Relaxed structures from a DFT study of Ti on Ge's site in GeSi3 (P-4m2)

They can include metastable forms and reference structures, such as a clean host or a free molecule. Learned potentials proposed many of the starting structures, and made any amorphous part.

A periodic cell (Ge23Si72Ti, charge +1, atomic moments summing to 0.5 μB), relaxed in r2SCAN:
96
Lattice="7.7711 0 -10.9852 3.8855 11.6566 -5.4926 7.7711 3.8855 10.9852" pbc="T T T"
Si 9.735 9.723 -13.759
Si 9.733 7.785 -12.399
Si 9.721 11.648 -12.391
Si 13.598 11.653 -12.388
Ge 7.769 3.832 -10.983
Ge 11.659 7.769 -10.979
Ge 11.659 11.656 -10.981
Si 7.773 1.897 -9.561
Si 7.782 5.804 -9.588
Si 11.662 5.822 -9.583
Si 7.833 9.707 -9.619
Si 11.661 9.713 -9.582
Si 15.487 13.605 -9.62
Si 5.89 9.712 -8.29
Si 9.717 1.927 -8.244
Si 9.719 5.818 -8.242
Si 9.73 9.713 -8.219
Si 13.602 9.713 -8.235
Si 5.833 3.878 -6.897
Si 9.711 3.876 -6.902
Si 5.845 7.748 -6.909
Si 9.713 7.759 -6.895
Si 13.596 7.768 -6.899
Si 9.703 11.661 -6.891
Si 13.597 11.652 -6.892
Si 5.72 11.693 -6.807
Ge 7.774 3.878 -5.496
Ge 11.662 3.902 -5.506
Ge 7.776 7.778 -5.483
Ge 11.657 7.767 -5.491
Ge 7.742 11.653 -5.508
Ge 11.651 11.654 -5.491
Ge 15.539 11.66 -5.484
Ge 3.885 7.714 -5.43
Si 3.886 1.938 -4.077
Si 7.773 1.94 -4.088
Si 7.777 5.821 -4.097
Si 11.66 5.826 -4.085
Si 7.766 9.726 -4.086
Si 11.655 9.71 -4.092
Si 15.54 9.703 -4.096
Si 3.891 9.929 -4.141
Si 11.66 13.596 -4.093
Si 15.548 13.609 -4.092
Si 3.888 5.775 -4.034
Si 5.811 9.724 -2.765
Si 9.716 13.595 -2.754
Si 13.603 13.601 -2.753
Si 1.941 1.919 -2.739
Si 5.832 1.943 -2.744
Si 9.705 1.946 -2.727
Si 5.852 5.834 -2.731
Si 9.717 5.829 -2.748
Si 13.604 5.802 -2.743
Si 9.714 9.71 -2.748
Si 13.598 9.705 -2.749
Si 17.464 9.711 -2.731
Si 1.943 3.868 -1.399
Si 5.834 3.882 -1.397
Si 9.729 3.893 -1.399
Si 5.819 7.787 -1.407
Si 9.715 7.77 -1.405
Si 13.607 7.755 -1.412
Si 9.711 11.656 -1.409
Si 13.607 11.656 -1.415
Si 13.719 3.921 -1.316
Ge 3.888 3.88 0.002
Ge 7.782 3.885 0.001
Ge 11.693 3.882 -0.017
Ge 7.77 7.773 -0.009
Ge 11.664 7.753 -0.012
Ge 7.773 11.643 -0.005
Ge 11.661 11.63 -0.013
Ge 15.549 11.632 -0.019
Si 3.886 1.934 1.398
Si 7.772 5.829 1.396
Si 11.659 5.818 1.399
Si 7.769 9.71 1.402
Si 11.656 9.694 1.389
Si 11.658 13.586 1.372
Si 5.834 5.826 2.744
Si 9.714 5.823 2.74
Si 13.6 5.815 2.742
Si 9.721 9.696 2.732
Si 13.595 9.693 2.725
Si 9.659 13.597 2.698
Si 5.831 3.879 4.08
Si 9.713 3.881 4.088
Si 9.714 7.764 4.089
Si 9.7 11.636 4.078
Ti 11.665 13.877 4.327
Ge 7.769 3.898 5.492
Ge 11.661 3.896 5.484
Ge 7.768 7.763 5.485
Ge 11.657 7.76 5.485
Si 7.773 5.833 6.902

A periodic cell (Ge11Si36Ti), relaxed in r2SCAN:
48
Lattice="-3.8855 -7.7711 -5.4926 3.8855 -7.7711 5.4926 -7.7711 3.8855 5.4926" pbc="T T T"
Si -2.006 -9.723 -2.771
Si -1.998 -5.799 -2.773
Si -5.914 -5.804 -2.708
Si -1.943 -11.664 -1.422
Si -5.855 -7.771 -1.41
Si -1.956 -7.757 -1.446
Si -5.901 -3.868 -1.389
Si -1.978 -3.884 -1.4
Ge -3.886 -7.751 -0.039
Ge -0.014 -7.775 -0.006
Ge -0.016 -3.954 -0.018
Ge -7.886 -3.872 -0.023
Ge -3.931 -3.885 0.003
Ti -11.071 -3.886 0.396
Si -3.85 -9.692 1.341
Si -0.131 -13.447 1.444
Si 0.042 -9.684 1.433
Si 0.035 -5.872 1.431
Si -7.83 -5.832 1.37
Si -3.897 -5.831 1.389
Si -0.153 -2.088 1.433
Si -7.83 -1.926 1.374
Si -3.92 -1.937 1.386
Si -5.803 -9.662 2.635
Si -1.935 -9.712 2.733
Si -5.861 -5.825 2.715
Si -1.939 -5.84 2.741
Si -5.872 -1.952 2.716
Si 1.991 -9.678 2.816
Si -2.035 -1.984 2.804
Si -5.854 -11.656 3.835
Si -5.822 -7.773 4.046
Si -5.86 -0.002 4.046
Si -1.881 -7.781 4.079
Si -5.852 -3.891 4.066
Si -1.982 -3.923 4.12
Si 2.281 -7.79 4.283
Ge -3.867 -7.777 5.448
Ge 0.129 -7.799 5.438
Ge -7.76 -7.706 5.468
Ge -3.926 -3.911 5.505
Ge 0 -3.896 5.48
Ge -3.927 -0.005 5.466
Si 0.004 -5.869 6.834
Si -3.917 -5.866 6.872
Si -3.906 -1.939 6.866
Si -1.938 -5.883 8.133
Si -5.775 -2.006 8.306

A periodic cell (Ge23Si72Ti), relaxed in r2SCAN:
96
Lattice="7.7711 0 -10.9852 3.8855 11.6566 -5.4926 7.7711 3.8855 10.9852" pbc="T T T"
Si 9.708 7.741 -12.364
Si 9.719 11.656 -12.38
Si 13.597 11.664 -12.384
Ge 11.657 7.769 -10.974
Ge 7.777 11.654 -10.982
Ge 11.659 11.657 -10.975
Si 11.664 5.823 -9.575
Si 7.781 5.854 -9.564
Si 7.807 9.691 -9.611
Si 11.661 9.715 -9.572
Si 7.677 2.098 -9.528
Si 15.595 13.613 -9.534
Si 9.686 1.959 -8.237
Si 5.832 5.828 -8.241
Si 9.726 5.827 -8.223
Si 9.719 9.703 -8.226
Si 13.604 9.718 -8.235
Si 13.629 13.606 -8.224
Si 5.836 11.655 -7.127
Si 5.828 3.912 -6.873
Si 9.727 3.889 -6.871
Si 5.84 7.762 -6.893
Si 9.734 7.761 -6.871
Si 13.6 7.773 -6.897
Si 9.689 11.657 -6.897
Si 13.596 11.659 -6.889
Ge 7.777 3.883 -5.479
Ge 11.674 3.886 -5.463
Ge 7.778 7.762 -5.486
Ge 11.681 7.752 -5.461
Ge 7.7 11.653 -5.52
Ge 11.638 11.655 -5.49
Ge 15.545 11.656 -5.486
Ti 4.435 11.66 -5.133
Si 7.795 1.94 -4.073
Si 3.924 1.961 -4.123
Si 3.896 5.797 -4.076
Si 7.793 5.821 -4.075
Si 7.741 9.711 -4.096
Si 11.65 9.712 -4.087
Si 15.543 9.709 -4.092
Si 11.646 13.596 -4.085
Si 15.535 13.601 -4.086
Si 11.712 5.811 -4.035
Si 3.785 9.568 -4.041
Si 9.696 9.713 -2.753
Si 13.598 9.715 -2.751
Si 5.84 1.949 -2.744
Si 1.947 5.824 -2.749
Si 5.844 5.825 -2.737
Si 9.742 5.82 -2.732
Si 13.668 5.775 -2.67
Si 5.795 9.708 -2.746
Si 13.592 13.599 -2.746
Si 17.433 13.568 -2.691
Si 1.961 3.886 -1.405
Si 5.863 3.885 -1.391
Si 9.792 3.885 -1.378
Si 5.829 7.767 -1.392
Si 9.721 7.771 -1.403
Si 13.604 7.772 -1.411
Si 9.707 11.651 -1.408
Si 13.601 11.654 -1.407
Si 13.912 3.882 -1.212
Ge 3.904 3.886 -0.002
Ge 7.82 3.881 0.007
Ge 11.786 3.883 -0.001
Ge 7.778 7.767 0.002
Ge 11.666 7.77 0.004
Ge 15.549 7.842 -0.019
Ge 11.652 11.649 -0.013
Ge 15.543 11.643 -0.005
Ge 7.781 11.675 0.018
Si 3.859 1.94 1.394
Si 7.772 5.822 1.407
Si 11.651 5.822 1.404
Si 7.77 9.714 1.398
Si 11.658 9.714 1.4
Si 11.659 13.583 1.391
Si 5.81 1.937 2.743
Si 9.712 5.826 2.747
Si 9.713 9.715 2.739
Si 13.633 13.537 2.676
Si 5.832 5.824 2.753
Si 13.548 5.858 2.8
Si 9.78 13.647 2.818
Si 5.827 3.879 4.093
Si 9.717 3.883 4.091
Si 9.717 7.773 4.083
Si 9.713 11.654 4.083
Ge 7.776 3.881 5.492
Ge 7.772 7.773 5.482
Ge 11.66 7.78 5.483
Ge 11.657 11.587 5.478
Si 7.774 5.835 6.883
Si 9.75 5.884 8.164

A periodic cell (Ge11Si36Ti, charge +1, atomic moments summing to 0.6 μB), relaxed in r2SCAN:
48
Lattice="-3.8855 -7.7711 -5.4926 3.8855 -7.7711 5.4926 -7.7711 3.8855 5.4926" pbc="T T T"
Si -2.02 -9.719 -2.764
Si -2.008 -5.8 -2.774
Si -5.925 -5.801 -2.7
Si -1.971 -11.661 -1.396
Si -5.87 -7.767 -1.387
Si -1.974 -7.753 -1.426
Si -5.911 -3.861 -1.371
Si -2.002 -3.88 -1.39
Ge -0.025 -7.769 -0.001
Ge -3.902 -7.748 -0.027
Ge -0.039 -3.975 -0.023
Ge -7.896 -3.872 -0.015
Ge -3.944 -3.88 0.01
Ti -11.076 -3.885 0.451
Si -3.873 -9.683 1.369
Si -7.844 -5.829 1.388
Si -3.913 -5.827 1.407
Si -0.161 -2.127 1.449
Si -7.839 -1.919 1.388
Si -3.935 -1.932 1.404
Si -0.142 -13.404 1.458
Si 0.022 -9.67 1.464
Si 0.016 -5.879 1.464
Si -5.829 -9.662 2.656
Si -1.956 -9.703 2.747
Si -5.875 -5.817 2.722
Si -5.885 -1.951 2.725
Si 1.978 -9.66 2.825
Si 1.978 -5.895 2.832
Si -1.959 -5.835 2.753
Si -2.046 -1.974 2.807
Si -5.874 -11.649 3.872
Si -5.837 -7.763 4.06
Si -1.899 -7.773 4.105
Si -5.865 -3.888 4.082
Si -1.992 -3.918 4.136
Si -5.875 -0.01 4.067
Si 2.278 -7.788 4.335
Ge -3.887 -7.768 5.457
Ge 0.114 -7.786 5.452
Ge -7.777 -7.68 5.464
Ge -3.938 -3.901 5.507
Ge -0.024 -3.889 5.498
Ge -3.946 -0.002 5.478
Si -3.933 -5.856 6.89
Si -0.02 -5.862 6.867
Si -3.93 -1.937 6.888
Si -1.965 -5.875 8.161

A periodic cell (Ge23Si72Ti, charge +1, atomic moments summing to 0.6 μB), relaxed in r2SCAN:
96
Lattice="7.7711 0 -10.9852 3.8855 11.6566 -5.4926 7.7711 3.8855 10.9852" pbc="T T T"
Si 9.714 7.739 -12.357
Si 9.716 11.667 -12.364
Si 13.602 11.67 -12.38
Ge 7.778 3.94 -10.998
Ge 11.662 7.774 -10.974
Ge 7.766 11.653 -10.977
Ge 11.66 11.661 -10.973
Si 7.68 2.043 -9.555
Si 7.785 5.846 -9.561
Si 11.668 5.827 -9.569
Si 7.817 9.693 -9.604
Si 11.67 9.718 -9.572
Si 15.592 13.617 -9.535
Si 9.678 1.952 -8.249
Si 5.829 5.83 -8.24
Si 9.726 5.827 -8.223
Si 9.726 9.7 -8.225
Si 13.605 9.715 -8.232
Si 13.629 13.604 -8.225
Si 5.903 11.671 -7.154
Si 5.839 3.905 -6.877
Si 9.727 3.885 -6.876
Si 5.85 7.764 -6.885
Si 9.741 7.759 -6.866
Si 13.601 7.771 -6.894
Si 9.696 11.65 -6.893
Si 13.597 11.658 -6.889
Ge 7.781 3.885 -5.48
Ge 11.671 3.884 -5.468
Ge 11.683 7.749 -5.456
Ge 7.785 7.761 -5.483
Ge 7.709 11.661 -5.502
Ge 11.643 11.652 -5.486
Ge 15.543 11.656 -5.486
Ti 4.453 11.595 -5.172
Si 7.797 1.944 -4.07
Si 3.932 1.96 -4.116
Si 3.903 5.791 -4.069
Si 7.8 5.821 -4.071
Si 7.758 9.708 -4.092
Si 11.654 9.711 -4.082
Si 15.542 9.712 -4.089
Si 11.649 13.599 -4.085
Si 15.532 13.603 -4.086
Si 11.713 5.806 -4.033
Si 3.775 9.535 -3.993
Si 1.947 5.832 -2.754
Si 5.842 1.946 -2.736
Si 5.847 5.822 -2.739
Si 9.744 5.819 -2.73
Si 13.667 5.769 -2.668
Si 5.804 9.72 -2.746
Si 9.703 9.716 -2.746
Si 13.599 9.708 -2.746
Si 13.591 13.596 -2.748
Si 17.41 13.582 -2.672
Si 1.964 3.898 -1.397
Si 5.865 3.882 -1.383
Si 9.795 3.883 -1.378
Si 5.832 7.762 -1.394
Si 9.722 7.77 -1.399
Si 13.609 7.765 -1.404
Si 9.707 11.655 -1.402
Si 13.6 11.651 -1.405
Si 13.919 3.871 -1.213
Ge 3.903 3.893 0
Ge 7.824 3.885 0.005
Ge 11.789 3.882 -0.004
Ge 7.778 7.775 0.002
Ge 11.664 7.77 0.004
Ge 11.652 11.649 -0.012
Ge 15.538 11.645 -0.002
Ge 7.78 11.677 0.019
Si 3.865 1.949 1.404
Si 7.775 5.827 1.408
Si 11.658 5.822 1.4
Si 7.774 9.721 1.403
Si 11.659 9.717 1.403
Si 11.658 13.586 1.391
Si 5.816 1.939 2.742
Si 9.719 5.827 2.742
Si 9.714 9.716 2.743
Si 13.628 13.537 2.677
Si 5.835 5.823 2.753
Si 13.552 5.85 2.793
Si 9.774 13.642 2.814
Si 5.829 3.879 4.096
Si 9.716 3.885 4.087
Si 9.718 7.772 4.083
Si 9.71 11.656 4.088
Ge 7.778 3.88 5.493
Ge 7.77 7.778 5.482
Ge 11.659 7.78 5.478
Ge 11.656 11.592 5.476
Si 7.771 5.839 6.878
Si 9.741 5.911 8.157

A periodic cell (Ge11Si36Ti, atomic moments summing to 1.2 μB), relaxed in r2SCAN:
48
Lattice="-3.8855 -7.7711 -5.4926 3.8855 -7.7711 5.4926 -7.7711 3.8855 5.4926" pbc="T T T"
Si -2.025 -9.717 -2.776
Si -2.014 -5.796 -2.771
Si -5.934 -5.791 -2.697
Si -1.951 -11.666 -1.418
Si -5.865 -7.772 -1.41
Si -1.952 -7.756 -1.44
Si -1.983 -3.878 -1.388
Si -5.908 -3.849 -1.378
Ge -7.901 -3.874 -0.053
Ge -0.01 -7.777 -0.005
Ge -3.89 -7.745 -0.05
Ge -3.936 -3.879 0.005
Ge -0.026 -3.94 0.001
Ti -10.909 -3.841 0.437
Si -3.851 -9.684 1.337
Si 0.05 -9.69 1.45
Si -7.849 -5.829 1.368
Si -3.904 -5.833 1.394
Si -0.161 -2.022 1.411
Si -7.85 -1.929 1.372
Si -3.928 -1.932 1.395
Si -0.165 -13.467 1.474
Si 0.037 -5.876 1.451
Si -5.807 -9.675 2.614
Si -1.937 -9.704 2.728
Si -5.875 -5.832 2.709
Si -1.944 -5.846 2.742
Si -5.888 -1.955 2.714
Si 2.001 -5.913 2.828
Si -2.029 -1.984 2.792
Si -5.861 -11.677 3.783
Si -5.836 -7.787 4.038
Si -5.88 -0.005 4.048
Si -1.862 -7.782 4.093
Si -5.858 -3.898 4.061
Si -1.982 -3.926 4.115
Si 2.387 -7.797 4.349
Ge -3.873 -7.787 5.43
Ge 0.179 -7.806 5.422
Ge -7.767 -7.724 5.475
Ge -3.929 -3.914 5.49
Ge -0.008 -3.897 5.477
Ge -3.942 -0.004 5.459
Si 0.002 -5.881 6.829
Si -3.93 -5.875 6.861
Si -3.921 -1.943 6.861
Si -1.945 -5.897 8.105
Si -5.77 -5.776 8.315

A periodic cell (Ge11Si36Ti, charge +2), relaxed in HSE06:
48
Lattice="-3.8855 -7.7711 -5.4926 3.8855 -7.7711 5.4926 -7.7711 3.8855 5.4926" pbc="T T T"
Si -1.947 -9.7 -2.751
Si -5.834 -5.861 -2.722
Si -1.974 -11.639 -1.407
Si -5.837 -7.782 -1.366
Si -1.96 -7.779 -1.386
Si -5.817 -3.877 -1.4
Si -1.988 -3.872 -1.398
Ge -3.893 -11.618 0.01
Ge -3.89 -7.754 0.021
Ge -7.78 -7.742 0.031
Ge -7.782 -3.897 -0.008
Ge -3.906 -3.864 0.037
Ge -0.02 -3.93 0.049
Si -3.887 -9.69 1.409
Si -0.042 -9.722 1.403
Si -7.771 -5.806 1.42
Si -3.888 -5.817 1.411
Si -7.75 -1.938 1.383
Si -3.887 -1.91 1.422
Si -0.024 -1.803 1.44
Si 0.003 -13.507 1.479
Si 0 -5.877 1.47
Si -5.824 -9.675 2.746
Si 1.904 -9.707 2.732
Si -9.675 -1.976 2.733
Si -1.958 -9.707 2.769
Si -5.825 -5.787 2.755
Si -1.962 -5.808 2.77
Si -5.839 -1.917 2.752
Si -1.958 -1.936 2.771
Si -1.915 -7.753 4.099
Si -5.795 -7.734 4.083
Si -5.813 -3.856 4.101
Si -1.943 -3.876 4.11
Si -5.824 0.031 4.099
Si -5.897 -11.546 4.173
Si 2.038 -7.689 4.186
Ti -7.729 2.361 4.43
Ge -7.763 -7.801 5.429
Ge -3.865 -7.767 5.501
Ge 0.029 -7.766 5.498
Ge -7.763 -3.881 5.476
Ge -3.882 -3.856 5.514
Si -3.889 -5.814 6.887
Si 0.042 -5.797 6.868
Si -3.883 -1.921 6.904
Si -1.895 -5.793 8.21
Si -5.809 -1.926 8.254

A periodic cell (Ge11Si36Ti, charge +1, net moment 1 μB), relaxed in HSE06:
48
Lattice="-3.8855 -7.7711 -5.4926 3.8855 -7.7711 5.4926 -7.7711 3.8855 5.4926" pbc="T T T"
Si -1.967 -9.667 -2.75
Si -5.808 -5.815 -2.703
Si -1.937 -5.823 -2.737
Si -1.964 -11.629 -1.409
Si -5.839 -7.751 -1.368
Si -1.953 -7.748 -1.378
Si -5.852 -3.858 -1.376
Si -1.98 -3.859 -1.395
Ge -0.008 -11.743 -0.01
Ge -3.886 -11.613 0.012
Ge -7.779 -7.741 0.037
Ge -3.892 -7.747 0.032
Ge -7.82 -3.884 0.002
Ge -3.913 -3.854 0.038
Ge -0.012 -3.902 0.076
Si 0.002 -13.679 1.445
Si -3.903 -9.688 1.426
Si -0.047 -9.74 1.379
Si -7.782 -5.799 1.429
Si -3.89 -5.808 1.425
Si -7.783 -1.935 1.397
Si -3.88 -1.903 1.422
Si -0.001 -1.629 1.371
Si 0.012 -5.864 1.482
Si 1.891 -9.695 2.703
Si -5.846 -1.926 2.743
Si -1.92 -1.886 2.741
Si -5.842 -9.713 2.77
Si -1.956 -9.696 2.768
Si -5.835 -5.808 2.77
Si -1.956 -5.798 2.78
Si 1.966 -5.832 2.796
Si -5.823 -7.764 4.102
Si -1.904 -7.75 4.108
Si -5.816 -3.861 4.101
Si -1.922 -3.837 4.085
Si -5.819 0.018 4.087
Si -5.956 -11.605 4.187
Si 2.101 -7.731 4.202
Ti -7.741 2.219 4.335
Ge -3.869 -7.769 5.497
Ge 0.064 -7.763 5.485
Ge -7.766 -3.873 5.49
Ge -3.868 -3.847 5.496
Si -3.877 -5.812 6.867
Si 0.079 -5.803 6.864
Si -3.894 -1.923 6.911
Si -1.865 -5.804 8.186

A periodic cell (Ge11Si36Ti), relaxed in HSE06:
48
Lattice="-3.8855 -7.7711 -5.4926 3.8855 -7.7711 5.4926 -7.7711 3.8855 5.4926" pbc="T T T"
Si -2.004 -9.721 -2.779
Si -1.992 -5.8 -2.775
Si -5.918 -5.806 -2.699
Si -1.941 -11.655 -1.416
Si -5.852 -7.778 -1.408
Si -1.959 -7.759 -1.448
Si -5.909 -3.865 -1.382
Si -1.977 -3.889 -1.393
Ge -3.887 -7.751 -0.04
Ge -0.018 -7.773 -0.006
Ge -0.013 -3.951 -0.015
Ge -7.903 -3.875 -0.025
Ge -3.934 -3.892 0.005
Ti -11.105 -3.88 0.369
Si -3.855 -9.689 1.341
Si 0.042 -9.683 1.437
Si 0.041 -5.872 1.437
Si -7.822 -5.829 1.372
Si -3.898 -5.838 1.392
Si -0.15 -2.074 1.431
Si -7.828 -1.926 1.366
Si -3.927 -1.939 1.381
Si -0.13 -13.458 1.452
Si -5.806 -9.661 2.639
Si -1.941 -9.713 2.732
Si -5.859 -5.826 2.723
Si -1.94 -5.84 2.739
Si -5.877 -1.949 2.718
Si -2.041 -1.984 2.797
Si -5.871 -11.658 3.837
Si -5.814 -7.776 4.053
Si -1.865 -7.781 4.078
Si -5.85 -3.888 4.07
Si -1.976 -3.922 4.116
Si -5.854 -0.005 4.054
Si 2.274 -7.79 4.269
Ge -3.853 -7.777 5.443
Ge 0.14 -7.796 5.442
Ge -7.755 -7.713 5.471
Ge -3.919 -3.912 5.498
Ge -0.001 -3.89 5.481
Ge -3.922 -0.001 5.469
Si 0.004 -5.864 6.833
Si -3.916 -5.865 6.867
Si -3.906 -1.942 6.86
Si -1.938 -5.889 8.136
Si -5.776 -5.798 8.309
Si -5.769 -1.999 8.31

A periodic cell (Ge11Si36Ti, charge -1, net moment 1 μB), relaxed in HSE06:
48
Lattice="-3.8855 -7.7711 -5.4926 3.8855 -7.7711 5.4926 -7.7711 3.8855 5.4926" pbc="T T T"
Si -3.917 -6.23 -3.971
Si -2.04 -9.574 -2.779
Si -5.815 -5.795 -2.65
Si -1.96 -5.815 -2.714
Si -1.97 -11.612 -1.47
Si -1.937 -3.877 -1.408
Si -5.887 -7.72 -1.309
Si -1.917 -7.732 -1.342
Si -5.839 -3.832 -1.349
Ge -0.05 -11.936 0.016
Ge -3.864 -11.63 0
Ge 0.017 -7.851 0.037
Ge -3.889 -7.746 0.04
Ge -7.827 -3.869 -0.003
Ge -3.867 -3.853 0.036
Ge -7.836 -7.738 0.071
Ge -0.005 -3.921 0.111
Si 0.007 -1.035 1.272
Si -0.016 -9.882 1.376
Si -3.884 -9.701 1.424
Si 0.016 -5.911 1.448
Si -7.82 -5.778 1.446
Si -3.902 -5.81 1.441
Si -7.792 -1.938 1.414
Si -3.852 -1.906 1.428
Si 1.884 -9.652 2.738
Si -5.827 -1.946 2.733
Si -1.847 -1.758 2.693
Si -5.826 -9.763 2.77
Si -1.931 -9.686 2.768
Si 1.943 -5.861 2.796
Si -5.863 -5.846 2.787
Si -1.942 -5.779 2.772
Si -1.878 -3.768 4.026
Si -5.852 -7.824 4.12
Si -1.908 -7.73 4.116
Si -5.822 -3.885 4.103
Si -5.847 -0.016 4.072
Si -5.977 -11.665 4.189
Si 2.106 -7.756 4.19
Ti -7.721 2.084 4.353
Ge -3.885 -7.764 5.509
Ge 0.074 -7.768 5.478
Ge -3.839 -3.836 5.463
Si -3.859 -5.79 6.875
Si 0.085 -5.825 6.881
Si -3.898 -1.934 6.923
Si -1.851 -5.816 8.178

A periodic cell (Ge11Si36Ti, charge -2, net moment 2 μB), relaxed in HSE06:
48
Lattice="-3.8855 -7.7711 -5.4926 3.8855 -7.7711 5.4926 -7.7711 3.8855 5.4926" pbc="T T T"
Si -3.914 -6.232 -3.994
Si -2.05 -9.572 -2.798
Si -5.818 -5.8 -2.669
Si -1.965 -5.809 -2.717
Si -1.97 -11.601 -1.479
Si -1.919 -7.731 -1.358
Si -1.921 -3.871 -1.416
Si -5.837 -3.84 -1.355
Si -5.885 -7.726 -1.322
Ge -0.056 -11.928 0.023
Ge -3.864 -11.635 0.005
Ge 0.012 -7.839 0.036
Ge -3.887 -7.744 0.034
Ge -7.826 -3.857 -0.013
Ge -3.856 -3.856 0.022
Ge -7.829 -7.731 0.07
Ge 0.004 -3.932 0.117
Si -0.007 -1.045 1.221
Si -0.008 -9.87 1.374
Si -3.894 -9.698 1.424
Si -7.815 -5.767 1.442
Si -3.902 -5.803 1.435
Si -7.789 -1.935 1.418
Si -3.853 -1.908 1.417
Si 0.014 -5.905 1.452
Si 1.891 -9.645 2.727
Si -5.822 -1.925 2.735
Si -1.842 -1.768 2.679
Si -5.828 -9.747 2.786
Si -1.934 -9.69 2.762
Si 1.942 -5.861 2.808
Si -5.859 -5.827 2.796
Si -1.945 -5.78 2.776
Si -1.88 -3.763 4.028
Si -5.858 -7.803 4.123
Si -1.918 -7.738 4.113
Si -5.82 -3.864 4.104
Si -5.846 -0.002 4.077
Si -5.977 -11.636 4.184
Si 2.119 -7.76 4.195
Ti -7.752 2.04 4.309
Ge -3.885 -7.757 5.518
Ge 0.075 -7.775 5.46
Ge -3.838 -3.824 5.473
Si -3.864 -5.777 6.88
Si 0.057 -5.844 6.88
Si -3.898 -1.919 6.931
Si -1.849 -5.748 8.22

A periodic cell (Ge11Si36Ti, charge -4, net moment 2 μB), relaxed in HSE06:
48
Lattice="-3.8855 -7.7711 -5.4926 3.8855 -7.7711 5.4926 -7.7711 3.8855 5.4926" pbc="T T T"
Si -3.702 -6.319 -4.299
Si -2.05 -9.609 -2.809
Si -5.65 -5.862 -2.817
Si -1.931 -11.592 -1.459
Si -5.856 -7.755 -1.394
Si -1.938 -7.733 -1.392
Si -5.858 -3.912 -1.429
Si -1.928 -3.893 -1.437
Ge -7.891 -3.843 -0.053
Ge -3.856 -11.639 0.014
Ge -3.898 -7.765 0.039
Ge 0.002 -7.757 0.02
Ge -7.817 -7.72 0.024
Ge -3.885 -3.857 0.001
Ge -0.016 -11.822 0.067
Ge -0.026 -3.877 0.17
Si -0.024 -1.151 1.236
Si -0.038 -9.769 1.379
Si -7.814 -5.755 1.414
Si -3.896 -5.802 1.421
Si -7.745 -1.946 1.419
Si -3.849 -1.918 1.422
Si -3.944 -9.714 1.463
Si 0.031 -5.852 1.463
Si -9.723 -1.941 2.712
Si -1.828 -1.874 2.679
Si -1.962 -9.704 2.772
Si 1.884 -9.647 2.758
Si 1.964 -5.855 2.824
Si -5.849 -5.815 2.772
Si -1.94 -5.81 2.775
Si -5.805 -1.932 2.755
Si -5.878 -9.767 2.859
Si -5.856 -7.766 4.107
Si -1.928 -7.76 4.12
Si -5.807 -3.87 4.11
Si -1.9 -3.819 4.05
Si -5.865 -0.002 4.055
Si 2.149 -7.777 4.2
Ti -7.71 2.017 4.254
Si -6.317 -11.393 4.554
Ge -3.892 -7.753 5.534
Ge 0.076 -7.748 5.485
Ge -3.839 -3.844 5.522
Si -3.865 -5.801 6.922
Si 0.073 -5.816 6.932
Si -3.888 -1.897 6.927
Si -1.855 -5.73 8.286

A periodic cell (Ge11Si36Ti, charge -3, net moment 1 μB), relaxed in HSE06:
48
Lattice="-3.8855 -7.7711 -5.4926 3.8855 -7.7711 5.4926 -7.7711 3.8855 5.4926" pbc="T T T"
Si -3.939 -6.233 -4.13
Si -2.066 -9.605 -2.799
Si -2.021 -5.841 -2.754
Si -5.791 -5.823 -2.7
Si -1.944 -11.597 -1.46
Si -1.928 -7.745 -1.38
Si -5.836 -3.871 -1.367
Si -1.927 -3.919 -1.44
Si -5.877 -7.748 -1.349
Ge -3.865 -11.634 0.007
Ge 0.002 -7.753 0.033
Ge -3.89 -7.747 0.025
Ge -7.838 -3.852 -0.023
Ge -3.852 -3.856 0.016
Ge -0.031 -11.832 0.066
Ge -7.819 -7.72 0.059
Ge 0.006 -3.892 0.135
Si 0 -1.083 1.193
Si 0 -9.77 1.375
Si -3.893 -9.693 1.431
Si -7.823 -5.761 1.441
Si -3.906 -5.801 1.43
Si -7.804 -1.94 1.429
Si -3.837 -1.912 1.427
Si 0.025 -5.851 1.474
Si -5.821 -1.934 2.734
Si -1.811 -1.82 2.686
Si -5.832 -9.754 2.803
Si -1.929 -9.696 2.774
Si 1.892 -9.648 2.766
Si 1.963 -5.864 2.833
Si -5.861 -5.838 2.791
Si -1.952 -5.799 2.783
Si -1.908 -3.798 4.048
Si -5.856 -7.795 4.123
Si -1.914 -7.752 4.125
Si -5.827 -3.869 4.101
Si -5.843 -0.006 4.068
Si -6.03 -11.64 4.21
Si 2.193 -7.727 4.255
Ti -7.768 2.013 4.257
Ge -3.886 -7.759 5.533
Ge 0.095 -7.778 5.464
Ge -3.862 -3.83 5.499
Si -3.867 -5.773 6.891
Si 0.057 -5.846 6.886
Si -3.895 -1.911 6.933
Si -1.851 -5.747 8.23

A periodic cell (Ge11Si36Ti, charge +2), relaxed in DD-RSH-CAM:
48
Lattice="-3.8855 -7.7711 -5.4926 3.8855 -7.7711 5.4926 -7.7711 3.8855 5.4926" pbc="T T T"
Si -1.953 -9.699 -2.755
Si -5.825 -5.862 -2.727
Si -1.973 -11.637 -1.412
Si -5.838 -7.782 -1.373
Si -1.96 -7.777 -1.395
Si -5.82 -3.88 -1.404
Si -1.984 -3.868 -1.402
Ge -3.893 -11.617 0.011
Ge -3.89 -7.753 0.019
Ge -7.781 -7.742 0.031
Ge -7.786 -3.896 -0.006
Ge -3.905 -3.862 0.036
Ge -0.02 -3.933 0.06
Si -3.888 -9.689 1.416
Si -0.044 -9.727 1.404
Si -7.773 -5.806 1.426
Si -3.888 -5.817 1.415
Si -7.753 -1.935 1.391
Si -3.887 -1.908 1.428
Si -0.026 -1.791 1.435
Si 0.003 -13.541 1.462
Si 0.003 -5.883 1.48
Si -5.825 -9.675 2.749
Si 1.899 -9.701 2.734
Si -9.683 -1.972 2.729
Si -1.958 -9.709 2.77
Si -5.825 -5.786 2.754
Si -1.962 -5.809 2.771
Si -5.84 -1.912 2.753
Si -1.955 -1.936 2.768
Si -1.913 -7.753 4.096
Si -5.796 -7.732 4.079
Si -5.812 -3.854 4.095
Si -1.943 -3.875 4.104
Si -5.829 0.039 4.096
Si -5.909 -11.541 4.179
Si 2.054 -7.686 4.191
Ti -7.728 2.358 4.428
Ge -7.764 -7.813 5.431
Ge -3.865 -7.766 5.502
Ge 0.036 -7.767 5.495
Ge -7.764 -3.884 5.475
Ge -3.882 -3.857 5.515
Si -3.889 -5.813 6.897
Si 0.047 -5.799 6.872
Si -3.882 -1.92 6.909
Si -1.889 -5.783 8.211
Si -5.806 -1.928 8.258
